Relaxed structures: I4/mmm TiAl3(101) on R-3 CaMgC2O6(10-14)

4 cells of TiAl3(101) on 2 of CaMgC2O6(10-14), with [010] along [20-2-1]; the film is strained by +2.5% and +0.1% in the plane and −0.3% along its normal. The learned potential PET-MAD placed the film on the substrate, for up to three pairs of terminations. DFT then relaxed up to 6 Å on each side of the interface, with the rest of the substrate held and the rest of the film rigid, and the same atoms of each slab alone.

The interface (48 Al, 28 C, 14 Ca, 14 Mg, 84 O and 16 Ti atoms), relaxed in r2SCAN+rVV10:
204
Lattice="0 7.6422 0 -9.5983 0 0 0 0 48" pbc="T T F"
O -7.64 5.859 7.203
O -2.841 5.859 7.203
O -6.27 2.175 7.343
O -1.471 2.175 7.343
O -8.378 2.719 7.869
O -3.578 2.719 7.869
C -7.12 6.805 7.85
C -2.32 6.805 7.85
O -5.824 6.944 7.883
O -1.025 6.944 7.883
C -7.098 2.836 8.034
C -2.299 2.836 8.034
Ca -9.563 4.792 7.993
Ca -4.763 4.792 7.993
Mg -9.564 1.049 8.111
Mg -4.765 1.049 8.111
O -7.848 7.634 8.545
O -3.049 7.634 8.545
O -6.664 3.701 8.9
O -1.865 3.701 8.9
O -5.286 1.306 10.04
O -0.487 1.306 10.04
O -8.831 5.148 10.193
O -4.031 5.148 10.193
Ca -7.224 0.209 10.835
Ca -2.425 0.209 10.835
C -9.58 2.209 10.806
C -4.781 2.209 10.806
Mg -7.189 4.046 10.843
Mg -2.389 4.046 10.843
O -6.07 5.79 10.807
O -1.271 5.79 10.807
O -8.307 2.314 10.895
O -3.508 2.314 10.895
C -9.595 5.873 10.929
C -4.796 5.873 10.929
O -5.546 2.958 11.505
O -0.747 2.958 11.505
O -9.08 6.713 11.749
O -4.281 6.713 11.749
O -7.71 4.35 12.835
O -2.91 4.35 12.835
O -6.429 0.499 13.084
O -1.63 0.499 13.084
C -7.199 5.221 13.637
C -2.4 5.221 13.637
O -8.479 1.141 13.693
O -3.68 1.141 13.693
Ca -4.799 3.229 13.723
Ca 0 3.229 13.723
Mg -4.799 7.05 13.723
Mg 0 7.05 13.723
C -7.199 1.238 13.808
C -2.4 1.238 13.808
O -5.918 5.318 13.753
O -1.119 5.318 13.753
O -7.969 5.959 14.362
O -3.17 5.959 14.362
O -6.688 2.108 14.611
O -1.889 2.108 14.611
O -5.31 7.364 15.697
O -0.511 7.364 15.697
O -8.828 3.513 15.945
O -4.029 3.513 15.945
C -4.799 0.592 16.499
C 0 0.592 16.499
O -8.318 0.689 16.615
O -3.518 0.689 16.615
Mg -7.199 2.422 16.585
Mg -2.4 2.422 16.585
O -6.08 4.155 16.555
O -1.281 4.155 16.555
Ca -7.199 6.243 16.585
Ca -2.4 6.243 16.585
C -4.799 4.251 16.67
C 0 4.251 16.67
O -5.569 1.331 17.224
O -0.77 1.331 17.224
O -9.088 5.122 17.473
O -4.288 5.122 17.473
O -7.71 2.736 18.559
O -2.91 2.736 18.559
O -6.429 6.527 18.808
O -1.63 6.527 18.808
Ca -4.799 1.615 19.447
Ca 0 1.615 19.447
C -7.199 3.606 19.361
C -2.4 3.606 19.361
Mg -4.799 5.436 19.447
Mg 0 5.436 19.447
O -8.479 7.168 19.417
O -3.68 7.168 19.417
O -5.918 3.703 19.477
O -1.119 3.703 19.477
C -7.199 7.265 19.532
C -2.4 7.265 19.532
O -7.969 4.344 20.086
O -3.17 4.344 20.086
O -6.688 0.493 20.335
O -1.889 0.493 20.335
O -0.491 5.756 21.426
O -5.331 5.81 21.451
O -8.799 1.915 21.678
O -3.991 1.896 21.72
Ca -2.402 4.613 22.22
C -9.524 6.605 22.206
Mg -2.35 0.752 22.328
O -6.073 2.472 22.258
O -1.246 2.534 22.302
Ca -7.141 4.576 22.293
O -8.243 6.637 22.311
C -4.775 6.625 22.28
O -3.494 6.698 22.323
Mg -7.181 0.749 22.362
C -9.565 2.641 22.41
C -4.804 2.633 22.387
O -0.643 7.401 22.902
O -4.361 3.579 23.137
O -5.493 7.334 23.081
O -9.051 3.511 23.21
O -7.866 1.12 24.344
O -1.623 5.134 24.288
O -2.605 0.769 24.433
O -6.527 4.874 24.611
C -2.362 1.921 25.014
C -7.269 1.947 25.111
O -5.995 2.029 25.149
O -1.13 2.241 25.146
Ca -0.224 0.052 25.213
Mg -4.887 3.765 25.167
Mg -0.049 3.909 25.154
O -3.64 5.441 25.24
O -8.547 5.622 25.193
C -2.397 5.148 25.305
C -7.269 5.677 25.272
Ca -4.64 0.027 25.434
O -3.319 2.596 25.456
O -7.98 2.704 25.914
O -6.72 6.578 26.029
O -1.799 4.823 26.4
Al -7.493 2.852 27.846
Al -7.088 6.635 27.945
Al -2.172 0.869 28.023
Al -2.565 4.725 28.084
Al -5.433 4.59 28.671
Al -5.541 1.006 28.766
Al -0.618 2.863 28.807
Al -0.595 6.591 28.806
Ti -3.549 6.708 29.544
Ti -8.307 0.875 29.553
Ti -3.491 2.752 29.594
Ti -8.297 4.747 29.576
Al -1.479 0.897 30.528
Al -6.334 2.834 30.48
Al -1.492 4.725 30.523
Al -6.287 6.618 30.482
Al -4.31 0.906 31.343
Al -9.073 2.814 31.349
Al -4.3 4.718 31.306
Al -9.062 6.637 31.356
Al -7.115 0.902 32.197
Al -2.316 2.811 32.212
Al -7.119 4.726 32.208
Al -2.329 6.638 32.202
Ti -0.319 0.903 33.08
Ti -5.119 2.819 33.073
Ti -0.317 4.724 33.087
Ti -5.121 6.629 33.065
Al -3.131 0.903 33.953
Al -7.931 2.814 33.953
Al -3.131 4.725 33.953
Al -7.931 6.635 33.953
Al -5.931 0.905 34.817
Al -1.132 2.815 34.817
Al -5.931 4.726 34.817
Al -1.132 6.636 34.817
Al -8.721 0.903 35.683
Al -3.922 2.813 35.683
Al -8.721 4.724 35.683
Al -3.922 6.634 35.683
Ti -1.913 0.903 36.545
Ti -6.713 2.813 36.545
Ti -1.913 4.724 36.545
Ti -6.713 6.635 36.545
Al -4.709 0.903 37.419
Al -9.508 2.814 37.419
Al -4.709 4.724 37.419
Al -9.508 6.635 37.419
Al -7.513 0.904 38.246
Al -2.714 2.814 38.246
Al -7.513 4.725 38.246
Al -2.714 6.636 38.246
Al -0.657 0.903 39.191
Al -5.456 2.814 39.191
Al -0.657 4.724 39.191
Al -5.456 6.635 39.191
Ti -3.476 0.903 39.994
Ti -8.275 2.813 39.994
Ti -3.476 4.724 39.994
Ti -8.275 6.634 39.994
Al -6.391 0.903 40.768
Al -1.592 2.814 40.768
Al -6.391 4.725 40.768
Al -1.592 6.635 40.768

The strained slab of I4/mmm TiAl3(101) alone (48 Al and 16 Ti atoms), relaxed in r2SCAN+rVV10:
64
Lattice="0 7.6422 0 -9.5983 0 0 0 0 25.92" pbc="T T F"
Al -2.255 0.953 6.58
Al -7.052 2.864 6.579
Al -2.253 4.775 6.58
Al -7.056 6.685 6.58
Al -5.354 0.952 7.296
Al -0.555 2.863 7.296
Al -5.355 4.775 7.296
Al -0.554 6.685 7.296
Ti -8.238 0.954 8.122
Ti -3.439 2.864 8.121
Ti -8.239 4.774 8.121
Ti -3.439 6.684 8.122
Al -1.428 0.953 9.073
Al -6.227 2.863 9.073
Al -1.428 4.774 9.073
Al -6.228 6.685 9.073
Al -4.217 0.953 9.898
Al -9.017 2.864 9.898
Al -4.217 4.774 9.898
Al -9.016 6.685 9.898
Al -7.056 0.953 10.766
Al -2.257 2.863 10.766
Al -7.056 4.774 10.766
Al -2.257 6.684 10.766
Ti -0.252 0.953 11.635
Ti -5.051 2.863 11.635
Ti -0.252 4.774 11.635
Ti -5.051 6.685 11.635
Al -3.061 0.952 12.508
Al -7.86 2.863 12.508
Al -3.061 4.774 12.508
Al -7.86 6.684 12.508
Al -5.861 0.953 13.372
Al -1.062 2.864 13.372
Al -5.861 4.775 13.372
Al -1.062 6.685 13.372
Al -8.651 0.952 14.238
Al -3.852 2.862 14.238
Al -8.651 4.773 14.238
Al -3.852 6.683 14.238
Ti -1.843 0.952 15.1
Ti -6.643 2.862 15.1
Ti -1.843 4.773 15.1
Ti -6.643 6.683 15.1
Al -4.639 0.952 15.974
Al -9.438 2.862 15.974
Al -4.639 4.773 15.974
Al -9.438 6.684 15.974
Al -7.443 0.953 16.802
Al -2.644 2.863 16.802
Al -7.443 4.774 16.802
Al -2.644 6.684 16.802
Al -0.587 0.952 17.746
Al -5.386 2.863 17.746
Al -0.587 4.773 17.746
Al -5.386 6.684 17.746
Ti -3.406 0.952 18.549
Ti -8.205 2.862 18.549
Ti -3.406 4.773 18.549
Ti -8.205 6.683 18.549
Al -6.321 0.952 19.324
Al -1.522 2.863 19.324
Al -6.321 4.774 19.324
Al -1.522 6.684 19.324

The interface (48 Al, 28 C, 14 Ca, 14 Mg, 84 O and 16 Ti atoms), relaxed in r2SCAN+rVV10:
204
Lattice="0 7.6422 0 -9.5983 0 0 0 0 48" pbc="T T F"
O -7.64 5.859 7.324
O -2.841 5.859 7.324
O -6.27 2.175 7.465
O -1.471 2.175 7.465
O -8.378 2.719 7.99
O -3.578 2.719 7.99
C -7.12 6.805 7.971
C -2.32 6.805 7.971
O -5.824 6.944 8.004
O -1.025 6.944 8.004
Ca -9.563 4.792 8.114
Ca -4.763 4.792 8.114
Mg -9.564 1.049 8.232
Mg -4.765 1.049 8.232
C -7.098 2.836 8.155
C -2.299 2.836 8.155
O -7.848 7.634 8.666
O -3.049 7.634 8.666
O -6.664 3.701 9.022
O -1.865 3.701 9.022
O -5.286 1.306 10.161
O -0.487 1.306 10.161
O -8.831 5.148 10.315
O -4.031 5.148 10.315
C -9.58 2.209 10.927
C -4.781 2.209 10.927
O -6.07 5.79 10.928
O -1.271 5.79 10.928
Ca -7.224 0.209 10.956
Ca -2.425 0.209 10.956
O -8.307 2.314 11.016
O -3.508 2.314 11.016
Mg -7.189 4.046 10.964
Mg -2.389 4.046 10.964
C -9.595 5.873 11.05
C -4.796 5.873 11.05
O -5.546 2.958 11.627
O -0.747 2.958 11.627
O -9.08 6.713 11.87
O -4.281 6.713 11.87
O -7.71 4.35 12.956
O -2.91 4.35 12.956
O -6.429 0.499 13.205
O -1.63 0.499 13.205
O -8.479 1.141 13.814
O -3.68 1.141 13.814
Ca -4.799 3.229 13.844
Ca 0 3.229 13.844
C -7.199 5.221 13.759
C -2.4 5.221 13.759
Mg -4.799 7.05 13.844
Mg 0 7.05 13.844
C -7.199 1.238 13.929
C -2.4 1.238 13.929
O -5.918 5.318 13.874
O -1.119 5.318 13.874
O -7.969 5.959 14.483
O -3.17 5.959 14.483
O -6.688 2.108 14.732
O -1.889 2.108 14.732
O -5.31 7.364 15.818
O -0.511 7.364 15.818
O -8.828 3.513 16.067
O -4.029 3.513 16.067
C -4.799 0.592 16.621
C 0 0.592 16.621
O -8.318 0.689 16.736
O -3.518 0.689 16.736
Mg -7.199 2.422 16.706
Mg -2.4 2.422 16.706
O -6.08 4.155 16.676
O -1.281 4.155 16.676
Ca -7.199 6.243 16.706
Ca -2.4 6.243 16.706
C -4.799 4.251 16.791
C 0 4.251 16.791
O -5.569 1.331 17.345
O -0.77 1.331 17.345
O -9.088 5.122 17.594
O -4.288 5.122 17.594
O -7.71 2.736 18.68
O -2.91 2.736 18.68
O -6.429 6.527 18.929
O -1.63 6.527 18.929
C -7.199 3.606 19.483
C -2.4 3.606 19.483
O -8.479 7.168 19.538
O -3.68 7.168 19.538
Ca -4.799 1.615 19.568
Ca 0 1.615 19.568
O -5.918 3.703 19.598
O -1.119 3.703 19.598
Mg -4.799 5.436 19.568
Mg 0 5.436 19.568
C -7.199 7.265 19.653
C -2.4 7.265 19.653
O -7.969 4.344 20.207
O -3.17 4.344 20.207
O -6.688 0.493 20.456
O -1.889 0.493 20.456
O -5.332 5.69 21.528
O -0.569 5.813 21.494
O -4.105 1.871 21.805
O -8.882 1.922 21.854
C -4.808 6.593 22.272
C -0.044 6.653 22.301
Mg -7.224 0.806 22.415
Mg -2.455 0.785 22.43
O -1.381 2.51 22.362
O -8.367 6.74 22.407
O -3.532 6.686 22.39
O -6.109 2.588 22.46
C -4.823 2.645 22.528
C -0.112 2.686 22.472
Ca -7.234 4.691 22.544
Ca -2.352 4.671 22.501
O -5.566 7.37 22.95
O -0.796 7.368 23.058
O -9.296 3.681 23.172
O -4.258 3.505 23.3
O -7.436 0.777 24.541
O -2.936 1.026 24.512
O -6.105 5.177 24.795
O -1.378 5.182 24.855
C -7.027 1.922 25.034
O -8.273 5.452 25.115
O -3.533 5.565 25.123
C -2.34 1.907 25.215
O -1.065 1.988 25.241
O -7.835 2.85 25.245
Ca -5.014 7.502 25.18
O -5.765 2.057 25.254
Mg -9.579 3.752 25.28
Mg -4.684 3.794 25.29
Ca -9.542 7.449 25.25
C -2.333 5.724 25.515
C -7.116 5.187 25.587
O -3.032 2.757 25.926
O -2.069 6.499 26.527
O -6.947 4.928 26.836
Al -3.609 2.8 27.852
Al -3.587 6.655 27.927
Al -8.264 0.788 27.988
Al -8.479 4.726 27.968
Ti -5.474 4.702 28.616
Ti -5.464 0.872 28.72
Ti -0.598 2.762 28.737
Ti -0.675 6.645 28.671
Al -2.643 0.913 29.517
Al -2.665 4.677 29.499
Al -7.484 2.796 29.553
Al -7.494 6.586 29.63
Al -4.731 2.802 30.433
Al -9.477 0.861 30.459
Al -9.543 4.716 30.482
Al -4.729 6.586 30.454
Al -6.669 0.886 31.297
Al -1.867 2.784 31.304
Al -6.678 4.685 31.302
Al -1.889 6.618 31.283
Ti -3.868 0.884 32.146
Ti -8.675 2.79 32.172
Ti -3.87 4.692 32.154
Ti -8.675 6.602 32.197
Al -1.075 0.873 33.047
Al -5.864 2.786 33.047
Al -1.074 4.703 33.048
Al -5.864 6.605 33.046
Al -7.849 0.876 33.904
Al -3.05 2.787 33.904
Al -7.849 4.698 33.904
Al -3.05 6.608 33.904
Al -5.059 0.875 34.769
Al -0.26 2.785 34.769
Al -5.059 4.696 34.769
Al -0.26 6.606 34.769
Ti -2.258 0.877 35.643
Ti -7.057 2.787 35.643
Ti -2.258 4.698 35.643
Ti -7.057 6.608 35.643
Al -9.066 0.876 36.5
Al -4.266 2.787 36.5
Al -9.066 4.698 36.5
Al -4.266 6.608 36.5
Al -6.246 0.876 37.357
Al -1.447 2.787 37.357
Al -6.246 4.697 37.357
Al -1.447 6.608 37.357
Al -3.454 0.877 38.186
Al -8.254 2.788 38.186
Al -3.454 4.698 38.186
Al -8.254 6.609 38.186
Ti -0.675 0.875 39.127
Ti -5.474 2.785 39.127
Ti -0.675 4.696 39.127
Ti -5.474 6.607 39.127
Al -7.376 0.878 39.949
Al -2.577 2.789 39.949
Al -7.376 4.7 39.949
Al -2.577 6.61 39.949
Al -4.276 0.878 40.684
Al -9.075 2.789 40.684
Al -4.276 4.699 40.684
Al -9.075 6.61 40.684

The strained slab of I4/mmm TiAl3(101) alone (48 Al and 16 Ti atoms), relaxed in r2SCAN+rVV10:
64
Lattice="0 7.6422 0 -9.5983 0 0 0 0 25.92" pbc="T T F"
Al -8.53 1.536 6.554
Al -3.731 3.447 6.554
Al -8.53 5.358 6.554
Al -3.73 7.268 6.554
Ti -5.594 1.536 7.313
Ti -0.794 3.447 7.313
Ti -5.594 5.358 7.313
Ti -0.795 7.268 7.313
Al -2.794 1.536 8.156
Al -7.593 3.447 8.156
Al -2.794 5.357 8.156
Al -7.593 7.268 8.156
Al -0.043 1.536 9.074
Al -4.842 3.447 9.074
Al -0.043 5.357 9.074
Al -4.842 7.268 9.074
Al -6.809 1.536 9.924
Al -2.01 3.447 9.924
Al -6.809 5.357 9.924
Al -2.01 7.268 9.924
Ti -4.011 1.536 10.81
Ti -8.81 3.447 10.81
Ti -4.011 5.357 10.81
Ti -8.81 7.268 10.81
Al -1.211 1.536 11.679
Al -6.01 3.446 11.679
Al -1.211 5.357 11.679
Al -6.01 7.268 11.679
Al -7.994 1.537 12.54
Al -3.194 3.447 12.54
Al -7.994 5.358 12.54
Al -3.194 7.268 12.54
Al -5.204 1.535 13.406
Al -0.405 3.445 13.406
Al -5.204 5.356 13.406
Al -0.405 7.267 13.406
Ti -2.402 1.537 14.279
Ti -7.201 3.447 14.279
Ti -2.402 5.358 14.279
Ti -7.201 7.269 14.279
Al -9.21 1.537 15.136
Al -4.411 3.447 15.136
Al -9.21 5.358 15.136
Al -4.411 7.269 15.136
Al -6.391 1.537 15.994
Al -1.591 3.447 15.994
Al -6.391 5.358 15.994
Al -1.591 7.268 15.994
Al -3.599 1.538 16.823
Al -8.398 3.448 16.823
Al -3.599 5.359 16.823
Al -8.398 7.269 16.823
Ti -0.819 1.535 17.763
Ti -5.618 3.446 17.763
Ti -0.819 5.356 17.763
Ti -5.618 7.267 17.763
Al -7.521 1.539 18.586
Al -2.722 3.449 18.586
Al -7.521 5.36 18.586
Al -2.722 7.271 18.586
Al -4.42 1.538 19.32
Al -9.22 3.449 19.32
Al -4.42 5.359 19.32
Al -9.22 7.27 19.32
